Relaxed structures: F-43m GaP(110) on Pbca HfO2(010)

4 cells of GaP(110) on 3 of HfO2(010), with [001] along [001]; the film is strained by −1.7% and −4.1% in the plane and +2.1% along its normal. The learned potential PET-MAD placed the film on the substrate, for up to three pairs of terminations. DFT then relaxed up to 6 Å on each side of the interface, with the rest of the substrate held and the rest of the film rigid, and the same atoms of each slab alone.

The strained slab of F-43m GaP(110) alone (40 Ga and 40 P atoms), relaxed in r2SCAN+rVV10:
80
Lattice="0 5.2138 0 -15.1111 0 0 0 0 32" pbc="T T F"
P -13.894 3.879 6.93
P -10.115 3.878 6.929
P -6.338 3.877 6.928
P -2.561 3.877 6.929
Ga -12.004 5.016 7.556
Ga -8.226 5.016 7.556
Ga -4.45 5.016 7.556
Ga -0.672 5.016 7.556
Ga -13.893 2.808 9.046
Ga -10.115 2.807 9.046
Ga -6.337 2.807 9.046
Ga -2.56 2.807 9.046
P -12.004 1.459 9.159
P -8.226 1.459 9.159
P -4.448 1.459 9.159
P -0.671 1.459 9.159
Ga -12.004 0.172 11.12
Ga -8.226 0.172 11.12
Ga -4.449 0.172 11.12
Ga -0.671 0.172 11.12
P -13.893 4.043 11.072
P -10.115 4.043 11.072
P -6.337 4.042 11.071
P -2.559 4.043 11.072
P -12.003 1.459 13.057
P -8.226 1.459 13.057
P -4.448 1.459 13.057
P -0.67 1.459 13.057
Ga -13.892 2.792 13.058
Ga -10.114 2.792 13.058
Ga -6.337 2.792 13.058
Ga -2.559 2.792 13.058
Ga -12.003 0.185 15.019
Ga -8.226 0.185 15.019
Ga -4.448 0.185 15.019
Ga -0.67 0.185 15.019
P -13.892 4.066 15.018
P -10.114 4.066 15.018
P -6.337 4.066 15.018
P -2.559 4.066 15.018
P -12.003 1.459 16.98
P -8.226 1.459 16.98
P -4.448 1.459 16.98
P -0.67 1.459 16.98
Ga -13.892 2.792 16.98
Ga -10.114 2.792 16.98
Ga -6.337 2.792 16.98
Ga -2.559 2.792 16.98
Ga -12.003 0.185 18.941
Ga -8.226 0.185 18.941
Ga -4.448 0.185 18.941
Ga -0.67 0.185 18.941
P -13.892 4.066 18.941
P -10.114 4.066 18.941
P -6.337 4.066 18.941
P -2.559 4.066 18.941
P -12.005 1.433 20.919
P -8.227 1.433 20.919
P -4.449 1.433 20.919
P -0.672 1.433 20.919
Ga -13.892 2.772 20.871
Ga -10.114 2.772 20.871
Ga -6.337 2.772 20.871
Ga -2.559 2.772 20.871
P -13.894 4.062 22.825
P -10.116 4.062 22.825
P -6.338 4.062 22.825
P -2.561 4.062 22.825
Ga -12.004 0.189 22.941
Ga -8.226 0.189 22.941
Ga -4.448 0.189 22.941
Ga -0.671 0.189 22.941
Ga -13.897 2.411 24.436
Ga -10.119 2.411 24.436
Ga -6.341 2.411 24.436
Ga -2.563 2.411 24.436
P -12.008 1.274 25.056
P -8.23 1.274 25.056
P -4.453 1.274 25.056
P -0.675 1.274 25.056
